Relaxed structures: amorphous B46C46H8 at 2.872 g/cm³

A learned potential made each cell by melting and quenching, and DFT then relaxed it at 0 K.

A cell of the glass, at a fixed density (B48C48H8), relaxed in r2SCAN+rVV10:
104
Lattice="8.6088 0 0 0 8.6088 0 0 0 8.6088" pbc="T T T"
B 4.869 6.61 0.148
H 5.795 7.487 0.177
C 3.155 1.124 0.387
B 1.658 1.645 0.487
B 5.101 8.487 0.51
B 4.125 3.506 0.613
C 5.788 5.415 0.63
C 3.148 6.283 0.633
B 0.785 3.135 0.84
C 2.07 7.343 0.832
C 3.396 2.289 1.148
B 8.286 4.309 1.066
B 7.287 5.716 1.071
C 8.023 7.142 1.201
H 1.019 4.337 1.259
B 2.704 0.004 1.398
C 6.442 1.891 1.424
C 4.944 4.517 1.525
C 6.006 0.394 1.583
H 8.259 0.437 1.832
C 0.837 1.966 1.776
B 4.196 5.89 1.77
B 0.882 6.877 1.759
B 5.386 2.924 2.134
H 2.653 4.452 2.116
B 7.335 8.221 2.107
B 7.999 1.594 2.247
C 7.536 4.553 2.394
B 4.75 8.455 2.54
C 3.164 1.955 2.591
C 3.221 0.479 2.712
B 6.965 2.998 2.698
B 5.98 4.334 2.763
C 4.477 6.928 2.892
B 1.692 2.134 3.02
C 2.699 4.56 3.189
C 0.898 6.398 3.184
C 4.307 2.639 3.299
B 8.133 5.649 3.354
B 0.428 7.835 3.553
C 7.473 7.906 3.645
C 7.563 2.019 3.678
B 5.542 6.144 3.684
B 2.269 5.954 3.834
C 3.894 3.965 3.868
C 6.98 6.529 3.908
C 5.276 0.511 3.952
B 1.709 3.668 4.002
C 3.353 7.092 3.953
C 2.75 8.473 3.977
B 6.81 0.692 4.131
C 5.188 4.72 4.1
B 1.263 0.494 4.256
C 4.611 1.691 4.321
C 1.239 2.156 4.527
H 5.024 8.295 4.636
C 8.404 2.557 4.803
H 3.557 3.712 4.895
H 3.837 6.955 4.921
C 1.141 4.587 5.05
B 8.33 8.363 5.015
B 8.342 4.099 5.076
H 5.812 3.014 5.156
C 5.75 4.117 5.32
B 2.534 0.403 5.499
C 2.084 5.696 5.511
B 7.079 6.264 5.494
B 3.87 1.431 5.649
C 7.194 0.69 5.655
C 7.096 4.691 5.725
B 2.228 2.125 5.751
C 7.857 1.914 6.042
C 8.372 7.042 5.974
B 1.295 6.88 6.144
B 5.821 0.038 6.198
C 5.962 7.137 6.328
B 1.354 4.397 6.525
B 4.778 4.427 6.53
B 3.353 5.391 6.532
B 7.378 8.076 6.734
C 1.975 8.186 6.713
C 4.845 1.076 6.862
C 2.064 3.067 6.946
B 5.041 6.095 6.946
B 7.004 2.73 7.031
C 7.221 4.322 7.219
B 8.503 1.624 7.398
C 5.633 2.192 7.446
B 3.266 7.953 7.404
B 3.334 3.811 7.499
B 0.092 6.618 7.461
C 1.088 5.341 7.734
C 3.679 6.524 7.664
C 4.866 3.385 7.82
C 1.072 2.52 7.94
B 5.832 4.68 7.85
C 4.1 0.446 8.046
C 7.737 0.39 8.041
B 1.35 7.799 8.079
B 8.159 3.27 8.215
B 8.221 5.134 8.166
B 2.592 5.228 8.233
B 6.847 1.706 8.523
C 8.304 7.774 8.536

A cell of the glass, at a fixed density (B49C49H9), relaxed in r2SCAN+rVV10:
107
Lattice="8.6703 0 0 0 8.6703 0 0 0 8.6703" pbc="T T T"
B 0.824 6.427 0.001
B 3.192 0.212 0.243
C 2.375 5.029 0.324
C 8.133 6.946 0.504
B 8.469 8.489 0.452
C 5.805 0.043 0.632
C 3.458 7.291 0.571
B 7.124 0.86 0.728
B 1.832 1.064 0.71
H 1.271 2.262 0.697
C 2.201 6.464 0.809
C 5.934 5.269 0.897
H 5.206 3.502 0.994
C 3.364 1.754 1.112
B 6.221 2.217 1.118
C 4.715 4.525 1.063
H 7.748 4.516 1.279
B 0.14 3.958 1.444
B 4.83 1.205 1.537
C 0.928 0.267 1.59
B 1.738 4.532 1.632
C 6.618 5.644 2.023
C 7.804 6.514 1.959
C 4.081 7.28 1.986
B 5.357 8.132 1.973
B 8.178 0.402 2.094
B 7.407 1.907 2.307
C 1.722 6.393 2.281
B 2.768 2.449 2.364
C 4.237 4.585 2.44
B 0.372 5.593 2.402
H 3.379 7.958 2.496
C 2.895 3.92 2.646
B 1.4 7.899 2.621
B 5.745 2.302 2.696
C 8.366 3.051 2.664
C 7.734 7.765 2.839
C 4.016 6.128 2.989
H 1.878 1.824 3.062
B 5.17 0.764 3.199
C 5.296 3.795 3.216
C 6.447 4.796 3.236
C 6.323 8.142 3.259
C 2.609 5.99 3.472
B 6.889 0.981 3.607
B 0.803 2.509 3.605
H 3.085 0.38 3.74
C 7.684 4.089 3.691
C 0.13 5.035 3.885
C 2.555 4.579 3.964
C 1.577 8.055 4.116
C 4.025 0.603 4.228
B 8.613 7.694 4.193
C 1.217 4.151 4.251
C 4.674 6.529 4.342
B 5.97 5.646 4.541
B 5.985 7.356 4.532
B 4.935 4.132 4.733
C 2.239 6.838 4.66
H 6.799 2.382 4.785
C 0.45 1.695 4.917
C 8.601 6.222 4.915
B 7.893 0.604 4.966
B 3.915 1.782 5.141
B 4.553 8.047 5.104
B 1.003 0.236 5.212
B 1.37 2.955 5.214
B 7.465 3.524 5.165
C 3.466 4.227 5.2
B 5.939 2.96 5.499
C 1.256 6.146 5.538
B 7.17 6.275 5.519
B 3.568 6.695 5.493
C 2.85 2.819 5.578
B 6.228 4.583 5.846
C 8.598 2.801 5.899
B 5.735 0.108 6.248
C 5.185 1.791 6.175
C 3.322 5.327 6.279
C 7.335 0.298 6.423
C 1.86 5.462 6.571
B 6.991 7.427 6.725
H 1.872 7.558 6.716
C 1.229 8.438 6.727
B 4.22 7.945 6.83
B 2.818 2.247 7.022
C 5.611 4.532 7.278
B 8.482 8.225 7.284
C 4.337 1.904 7.441
B 8.491 2.646 7.437
C 3.654 0.602 7.496
B 5.62 2.88 7.461
C 4.251 5.271 7.502
B 2.054 0.723 7.613
H 0.361 1.49 7.715
B 7.749 0.993 7.806
C 1.309 5.168 7.841
C 4.331 6.795 8.027
B 5.613 7.748 7.998
B 1.515 2.319 8.121
B 7.114 6.532 8.114
B 6.949 2.403 8.302
C 6.627 5.064 8.265
B 0.754 3.811 8.419
B 3.58 2.858 8.503
C 3.676 4.448 8.626
B 7.732 3.92 8.663

A cell of the glass, at a fixed density (B48C48H8), relaxed in r2SCAN+rVV10:
104
Lattice="8.6088 0 0 0 8.6088 0 0 0 8.6088" pbc="T T T"
C 6.043 7.128 0.011
B 7.456 6.359 0.119
B 1.146 2.155 0.519
C 2.572 2.788 0.527
C 4.261 4.972 0.535
B 2.878 4.234 0.823
C 1.577 5.174 0.792
C 3.155 7.118 0.756
B 5.39 4.028 0.939
B 5.807 1.126 0.955
C 0.749 7.654 0.968
C 3.311 8.592 1.096
C 1.822 6.639 1.269
C 4.784 0.049 1.416
B 7.405 0.867 1.429
C 6.792 4.291 1.403
C 4.187 6.25 1.418
C 5.365 7.251 1.403
C 5.011 2.544 1.523
C 7.692 5.461 1.482
C 0.243 1.595 1.627
B 3.448 2.686 1.864
B 0.495 4.818 1.856
B 0.184 8.579 2.049
C 6.192 2.067 2.341
C 2.74 0.359 2.444
B 8.608 2.896 2.423
C 7.11 3.246 2.405
H 4.768 0.343 2.462
B 3.176 4.261 2.709
C 3.544 5.762 2.723
C 6.124 7.229 2.724
B 1.245 1.118 2.812
B 7.226 6.204 2.782
C 2.156 6.517 2.786
C 2.857 1.664 2.877
B 7.428 8.171 3.015
B 0.993 3.902 3.349
B 2.28 7.907 3.426
B 1.053 5.657 3.46
H 4.25 7.915 3.485
B 5.953 1.45 3.761
B 6.749 3.733 3.849
H 0.81 1.203 3.884
C 4.414 5.904 3.917
C 5.081 7.307 3.853
C 2.643 3.747 4.091
B 8.312 6.493 4.078
C 7.187 0.583 4.25
H 7.956 1.353 4.324
B 3.116 2.237 4.328
B 5.54 4.877 4.295
B 7.158 5.304 4.368
C 4.695 1.689 4.558
B 8.202 3.744 4.741
B 5.366 3.181 4.861
B 1.326 4.325 4.922
B 3.875 4.329 4.936
B 8.081 7.949 4.874
C 2.12 8.04 4.976
H 1.453 1.731 5.088
B 0.998 5.925 5.125
C 5.326 7.881 5.25
B 3.706 6.001 5.472
C 2.286 6.629 5.525
C 4.494 0.537 5.587
C 2.402 1.724 5.613
C 0.75 8.377 5.603
H 0.576 0.826 5.73
C 6.212 5.616 5.74
B 6.725 8.42 5.657
C 2.988 0.349 5.818
B 7.569 6.546 5.757
C 5.054 6.663 6.091
C 7.796 3.448 6.234
B 4.741 3.442 6.471
B 6.387 4.21 6.483
B 0.507 4.519 6.492
C 3.6 4.586 6.474
B 2.136 3.986 6.704
C 6.698 0.759 6.937
C 5.131 0.984 6.91
B 7.793 1.898 6.871
C 2.072 2.419 6.882
C 0.926 7.863 7.008
B 2.089 6.646 7.073
B 8.552 6.315 7.224
B 2.69 8.343 7.222
C 4.511 2.266 7.437
H 4.813 0.235 7.614
C 0.697 1.942 7.588
C 4.896 6.802 7.568
H 6.476 4.59 7.739
B 4.172 5.371 7.715
B 8.364 3.271 7.782
B 1.271 5.229 7.846
C 3.443 7.068 7.908
C 3.094 2.039 7.96
B 1.197 0.429 8.199
B 8.535 7.842 8.318
B 6.933 8.537 8.327
C 2.757 0.646 8.467
B 6.868 3.553 8.489
B 5.512 2.549 8.582

A cell of the glass, at a fixed density (B49C49H9), relaxed in r2SCAN+rVV10:
107
Lattice="8.6703 0 0 0 8.6703 0 0 0 8.6703" pbc="T T T"
B 4.489 2.755 0.045
C 0.581 3.944 0.145
B 2.017 1.092 0.171
C 2.638 8.386 0.176
C 5.175 7.553 0.393
H 7.803 5.78 0.606
H 1.569 6.471 0.641
B 5.763 0.243 0.966
C 0.395 1.838 0.954
B 3.315 1.973 0.97
B 3.517 5.3 0.951
B 8.195 7.745 1.11
B 5.078 4.559 1.29
B 4.968 1.715 1.377
C 1.092 3.108 1.41
B 4.932 6.403 1.487
B 2.506 7.716 1.505
C 7.143 0.087 1.632
B 0.469 4.481 1.563
B 7.837 1.433 1.744
C 2.472 2.871 1.837
B 4.01 0.528 1.874
C 3.34 6.551 1.902
H 1.035 0.464 2.196
H 7.374 3.601 2.166
B 3.46 4.072 2.165
C 0.652 5.715 2.438
C 0.218 7.173 2.351
C 1.389 8.128 2.417
C 7.184 2.586 2.538
C 5.611 2.473 2.592
C 5.094 3.876 2.647
B 2.328 5.616 2.6
C 5.965 6.742 2.712
C 6.72 8.079 2.944
B 4.391 7.015 3.154
C 4.154 8.619 3.246
B 2.693 2.701 3.315
C 8.057 7.604 3.598
B 5.636 0.201 3.736
H 3.648 2.184 3.728
B 8.249 2.497 3.703
B 2.87 4.653 3.731
B 8.634 5.163 3.687
B 6.413 5.747 3.718
C 1.743 8.188 3.828
B 6.185 2.207 4.011
C 5.472 4.538 3.959
C 3.017 0.113 4.149
C 0.365 3.754 4.13
C 1.875 3.577 4.218
C 7.765 6.328 4.384
B 2.479 6.717 4.362
C 0.341 8.526 4.46
C 0 1.316 4.595
C 4.132 5.002 4.576
C 4.026 6.487 4.572
C 5.984 3.488 4.889
H 1.745 5.877 4.949
C 5.967 0.911 5.041
H 0.856 1.743 5.132
C 3.252 0.59 5.431
B 7.375 1.478 5.544
B 8.541 3.994 5.535
C 2.369 3.535 5.6
B 6.756 6.533 5.74
B 4.592 1.493 5.764
H 2.535 2.512 5.845
C 4.803 3.044 5.754
C 3.755 4.128 5.781
B 8.522 6.666 5.804
B 4.843 7.058 5.758
C 7.046 3.981 5.875
B 1.558 6.709 5.924
B 0.61 8.212 6.029
B 6.125 8.231 6.032
B 1.962 0.605 6.247
C 1.223 4 6.402
B 4.27 8.5 6.404
B 0.734 5.476 6.634
B 7.237 2.67 6.747
H 5.243 3.063 6.724
C 6.595 5.149 6.652
C 3.886 7.052 7.028
B 4.001 4.685 7.171
B 7.816 5.917 7.177
C 6.886 0.029 7.446
C 8.444 0.043 7.418
C 1.843 1.683 7.375
B 0.862 2.94 7.426
B 2.421 6.394 7.417
C 4.545 1.081 7.457
C 5.47 5.028 7.602
B 6.055 1.336 7.908
B 3.276 1.963 7.942
B 1.55 4.576 7.867
B 0.429 1.329 8.048
B 4.956 6.437 7.996
C 6.651 2.76 8.208
C 2.939 5.034 8.192
B 4.023 8.258 8.15
B 6.585 7.565 8.443
B 8.188 2.801 8.458
C 1.635 7.232 8.531
C 0.242 7.707 8.474
C 5.601 3.84 8.592
C 7.762 6.602 8.562

A cell of the glass, at a fixed density (B48C48H8), relaxed in r2SCAN+rVV10:
104
Lattice="8.6088 0 0 0 8.6088 0 0 0 8.6088" pbc="T T T"
C 7.614 4.82 0.045
C 1.132 0.42 0.212
B 0.159 3.643 0.259
B 5.113 5.733 0.276
C 5.461 3.336 0.401
C 4.153 6.924 0.487
H 0.742 1.32 0.684
H 7.266 1.839 0.744
B 2.906 2.483 0.924
B 5.226 0.57 0.972
B 6.896 5.97 1.09
B 7.588 7.483 1.075
B 6.074 2.122 1.247
C 2.972 4.047 1.188
C 4.569 4.304 1.184
C 1.245 6.559 1.155
C 1.131 7.997 1.355
H 6.075 8.377 1.492
B 8.066 4.868 1.662
B 0.72 3.818 1.894
C 2.752 1.444 1.984
H 8.552 1.87 1.987
B 5.4 5.517 1.996
C 4.434 6.778 2.011
B 4.111 0.808 2.16
C 8.423 8.174 2.201
B 2.076 0.098 2.402
C 2.215 4.451 2.409
B 1.056 5.564 2.36
B 5.22 8.06 2.408
H 3.519 6.598 2.581
B 8.107 0.92 2.739
C 6.853 5.312 2.668
C 6.345 2.42 2.761
B 4.362 3.962 2.864
B 0.377 2.566 2.967
B 7.304 3.715 2.952
B 2.055 1.593 3.398
C 6.878 1.2 3.542
C 5.138 2.875 3.512
C 2.968 4.202 3.632
C 4.523 0.256 3.733
B 8.422 7.605 3.706
C 5.987 8.51 3.668
C 0.581 6.062 3.795
B 7.533 6.211 3.845
C 2.055 0.088 3.954
B 4.171 1.766 4.079
H 4.889 5.791 4.215
B 3.352 7.956 4.209
B 2.677 2.741 4.384
B 8.325 3.555 4.407
B 0.98 2.373 4.501
B 1.516 6.982 4.655
B 6.811 7.591 4.664
B 7.014 4.527 4.795
B 0.734 8.488 4.832
B 5.519 3.635 4.904
B 0.345 4.998 4.921
B 3.019 5.105 4.88
C 2.998 6.637 4.911
B 7.155 1.711 5.032
C 5.377 5.362 5.076
C 6.681 6.036 5.307
C 0.183 1.365 5.378
C 3.6 2.127 5.6
C 7.016 3.218 5.558
B 4.609 0.88 5.943
C 4.402 3.326 5.93
C 6.167 0.99 6.026
C 6.973 8.339 6.056
C 3.543 4.477 6.249
B 3.838 6.949 6.231
B 8.442 0.184 6.287
C 4.604 5.515 6.445
C 0.55 4.983 6.45
B 1.169 7.595 6.577
B 2.381 2.113 6.709
C 4.102 8.333 6.809
B 0.627 1.644 6.925
H 4.963 3.238 6.859
C 6.856 6.12 6.856
C 7.059 3.02 7.109
B 1.082 3.693 7.147
C 2.62 7.936 7.216
C 6.179 1.75 7.325
B 2.713 3.649 7.316
C 0.791 6.234 7.261
C 6.724 7.547 7.253
C 8.104 5.574 7.387
C 5.695 5.318 7.48
H 5.671 7.602 7.491
C 8.455 2.764 7.664
C 0.172 0.09 7.775
B 2.317 0.797 7.867
B 4.829 2.359 7.981
C 6.426 4.069 8.046
C 3.277 2.142 8.085
B 2.865 6.873 8.343
B 4.626 8.208 8.345
C 7.492 8.226 8.351
C 1.609 5.952 8.505
B 6.604 0.945 8.593
B 2.041 4.491 8.606

A cell of the glass, at a fixed density (B49C49H9), relaxed in r2SCAN+rVV10:
107
Lattice="8.6703 0 0 0 8.6703 0 0 0 8.6703" pbc="T T T"
B 0.421 2.531 0.016
C 8.291 6.917 0.013
B 6.784 7.424 0.151
B 1.634 0.836 0.253
H 2.735 2.563 0.344
B 4.895 5.395 0.38
H 6.887 2.956 0.497
C 1.847 8.021 0.459
B 0.716 4.738 0.598
B 6.978 0.304 0.696
B 6.9 5.099 0.795
B 4.981 2.768 0.945
B 3.256 7.49 1.014
C 0.704 1.64 1.197
C 6.001 6.424 1.234
B 0.563 7.427 1.177
B 3.359 2.785 1.32
C 4.322 4.193 1.475
C 4.268 8.575 1.511
B 5.719 8.074 1.561
B 8.331 0.648 1.743
B 4.326 1.416 1.824
B 1.734 2.592 1.811
B 1.43 5.758 1.876
C 2.885 6.317 2.005
B 1.14 4.09 2.088
B 6.68 0.914 2.172
B 5.588 3.633 2.304
C 6.956 4.348 2.314
B 7.185 5.892 2.262
C 5.684 2.059 2.359
B 3.385 4.958 2.485
H 2.296 0.752 2.619
B 8.306 3.737 2.581
B 0.053 6.454 2.553
B 3.541 0.251 2.835
B 2.947 1.843 2.785
B 5.788 6.69 2.776
B 0.225 8.048 2.788
H 2.632 6.906 2.876
H 8.348 2.616 3.128
B 7.684 0.391 3.312
B 0.723 5.069 3.298
B 6.18 8.231 3.276
H 1.316 8.384 3.325
B 2.414 4.192 3.624
B 7.533 7.138 3.606
B 6.162 4.519 3.755
B 5.543 2.485 3.905
C 5.249 5.754 3.981
C 2.724 2.687 4.08
C 3.691 8.245 4.225
B 8.188 2.862 4.438
C 3.185 6.909 4.539
C 5.206 8.317 4.517
C 8.04 1.217 4.56
B 4.114 2.79 4.629
B 1.012 8.073 4.595
C 6.725 3.432 4.705
C 1.108 4.741 4.681
C 4 5.748 4.762
C 1.901 6.926 4.992
B 5.244 1.059 5.074
B 6.757 1.911 5.099
B 5.71 6.852 5.071
B 0.848 0.961 5.17
B 1.763 2.419 5.316
C 0.603 3.505 5.28
B 7.646 6.81 5.302
B 2.53 8.488 5.347
B 8.22 8.548 5.448
C 1.368 5.766 5.71
C 3.671 4.906 5.797
B 6.006 4.026 5.909
C 4.491 3.7 5.966
C 0.051 6.187 6.334
C 6.289 6.413 6.36
C 6.198 1.23 6.454
C 4.681 1.248 6.564
C 3.978 2.519 6.606
B 0.064 3.712 6.726
C 2.468 5.165 6.651
C 6.962 8.619 6.731
C 2.56 2.498 6.793
C 6.585 5.021 6.896
C 2.585 8.659 6.907
B 0.455 1.245 7.096
C 8.093 5.06 7.125
C 8.371 8.637 7.089
C 4.032 0.127 7.302
C 2.064 3.83 7.264
C 8.234 2.434 7.434
C 0.33 7.331 7.383
C 6.163 7.501 7.371
C 1.975 1.265 7.458
C 4.719 7.551 7.537
B 6.776 2.147 7.6
C 1.851 7.518 7.686
C 2.642 6.212 7.761
C 5.985 4.571 8.226
C 4.041 6.525 8.243
H 4.042 0.486 8.368
C 1.31 3.726 8.36
C 6.01 3.096 8.503
H 6.54 1.11 8.583
C 8.237 5.432 8.591
H 2.185 5.705 8.61
